Relaxed structures: MoTeS on Mo0.25W0.75Te2

In the stack, the two sheets are strained by up to about 3% to share a cell.

The stack (Mo16S13Te37W9), relaxed in r2SCAN+rVV10:
75
Lattice="12.1825 0 0 -6.0912 10.5504 0 0 0 24.5146" pbc="T T F"
Te 2.028 0 6.989
Te 8.122 0 6.993
Te -1.014 1.756 6.989
Te 5.077 1.76 6.99
Te 2.03 3.517 6.993
Te 8.12 3.517 6.99
Te -1.014 5.277 6.99
Te 5.077 5.273 6.99
Te -4.061 7.034 6.993
Te 2.028 7.034 6.99
Te -1.014 8.79 6.99
Te 5.077 8.794 6.989
Mo -0.001 0 8.795
W 6.086 0.001 8.799
W 3.048 1.757 8.798
W 9.137 1.762 8.798
W -0.005 3.517 8.799
Mo 6.092 3.517 8.797
W -3.042 5.27 8.799
W 3.048 5.279 8.8
Mo 0 7.034 8.798
W 6.088 7.032 8.798
W -3.042 8.796 8.797
W 3.047 8.787 8.799
Te 2.027 0.004 10.6
Te 5.077 1.764 10.61
Te 11.163 1.754 10.605
Te 2.027 3.518 10.606
Te 8.119 3.515 10.612
Te -1.014 5.278 10.611
Te 5.081 5.27 10.61
Te -4.056 7.034 10.601
Te 2.029 7.031 10.611
Te -1.012 8.794 10.608
Te 5.078 8.789 10.602
Te 2.029 10.549 10.607
S 5.467 0.436 14.161
S 8.746 1.255 14.161
S -0.154 2.067 14.168
S 3.124 2.874 14.163
S 6.399 3.687 14.158
S -2.501 4.499 14.159
S 0.78 5.311 14.159
S 4.053 6.125 14.162
S 7.332 6.933 14.169
S -1.564 7.739 14.164
S 1.715 8.557 14.16
S 4.993 9.372 14.173
S -3.905 10.176 14.175
Mo 0.31 0.171 15.627
Mo 3.591 0.981 15.625
Mo 6.87 1.793 15.623
Mo 10.15 2.605 15.625
Mo 1.249 3.417 15.626
Mo 4.528 4.228 15.624
Mo 7.806 5.038 15.624
Mo -1.096 5.85 15.625
Mo 2.184 6.664 15.626
Mo 5.463 7.475 15.626
Mo -3.439 8.284 15.627
Mo -0.159 9.096 15.625
Mo 3.12 9.91 15.626
Te 5.464 0.44 17.505
Te 8.744 1.252 17.505
Te -0.158 2.063 17.505
Te 3.121 2.875 17.505
Te 6.401 3.687 17.505
Te -2.501 4.498 17.505
Te 0.779 5.31 17.505
Te 4.059 6.122 17.505
Te 7.338 6.933 17.506
Te -1.565 7.745 17.505
Te 1.716 8.556 17.505
Te 4.996 9.368 17.506
Te -3.907 10.179 17.506
